Relaxed surfaces of LaNi2Si2 (I4/mmm)

Miller indices refer to the conventional cell with roughly a = 4.1 Å, c = 9.7 Å. A slab's termination, or an adsorbate's site, needn't be the most stable one. Unless it was free, the lattice is the bulk crystal's, which may come from another functional.

A (103) slab (3 La, 6 Ni and 6 Si atoms), relaxed in r2SCAN:
15
Lattice="4.1021 0 0 -2.051 7.8277 0 0 0 21.9792" pbc="T T F"
Ni 2.051 1.412 8.252
La 2.051 4.698 8.421
Si 0 7.016 8.394
Si 0 2.276 8.682
Ni 2.051 7.79 9.033
Ni 0.001 6.037 10.47
Si -0.001 3.779 10.74
La 2.051 1.379 10.99
Si 2.052 6.806 11.239
Ni 2.05 4.548 11.509
Ni 0 2.795 12.946
Si 0 0.481 13.297
Si 2.051 3.569 13.585
La 0 5.887 13.558
Ni 2.051 1.346 13.727

A (103) slab with N added as an adsorbate (6 La, 1 N, 12 Ni and 12 Si atoms), relaxed in r2SCAN with the first 16 atoms held:
31
Lattice="2.051 7.8277 0 -8.2041 0 0 0 0 21.9792" pbc="T T F"
Ni -6.154 1.412 7.002
Ni -2.051 1.412 7.002
Si -4.102 7.016 7.144
Si 0 7.016 7.144
La -6.153 4.698 7.171
La -2.051 4.698 7.171
Si -4.102 2.276 7.432
Si 0 2.276 7.432
Ni -6.153 7.79 7.783
Ni -2.051 7.79 7.783
Ni -4.101 6.037 9.22
Ni 0.001 6.037 9.22
Si -4.103 3.779 9.49
Si -0.001 3.779 9.49
La -6.153 1.379 9.74
La -2.051 1.379 9.74
Si -6.149 6.812 10.002
Si -2.053 6.819 9.975
Ni -2.051 4.534 10.214
Ni -6.154 4.554 10.261
Ni 0.004 2.837 11.658
Ni -4.105 2.854 11.653
Si 0.012 0.53 12.036
Si -4.112 0.559 11.989
Si -6.159 3.578 12.293
Si -2.045 3.58 12.372
Ni -6.151 1.378 12.503
Ni -2.051 1.373 12.453
La -4.01 5.919 12.514
La -0.093 5.947 12.51
N -2.042 5.012 13.29

A (103) slab with N added as an adsorbate (6 La, 1 N, 12 Ni and 12 Si atoms), relaxed in r2SCAN with the first 16 atoms held:
31
Lattice="2.051 7.8277 0 -8.2041 0 0 0 0 21.9792" pbc="T T F"
Ni -6.154 1.412 7.002
Ni -2.051 1.412 7.002
Si -4.102 7.016 7.144
Si 0 7.016 7.144
La -6.153 4.698 7.171
La -2.051 4.698 7.171
Si -4.102 2.276 7.432
Si 0 2.276 7.432
Ni -6.153 7.79 7.783
Ni -2.051 7.79 7.783
Ni -4.101 6.037 9.22
Ni 0.001 6.037 9.22
Si -4.103 3.779 9.49
Si -0.001 3.779 9.49
La -6.153 1.379 9.74
La -2.051 1.379 9.74
Si -6.157 6.817 9.921
Si -2.05 6.815 9.988
Ni -6.133 4.573 10.197
Ni -2.057 4.549 10.278
Ni -4.105 2.914 11.656
Ni -0.042 2.858 11.75
Si -4.114 0.558 12.002
Si -0.02 0.579 12.229
Si -6.181 3.623 12.226
Ni -6.131 1.45 12.439
Ni -2.108 1.456 12.439
Si -2.07 3.661 12.364
La -4.21 6.045 12.525
La 0.084 6.045 12.529
N -6.163 6.982 13.221
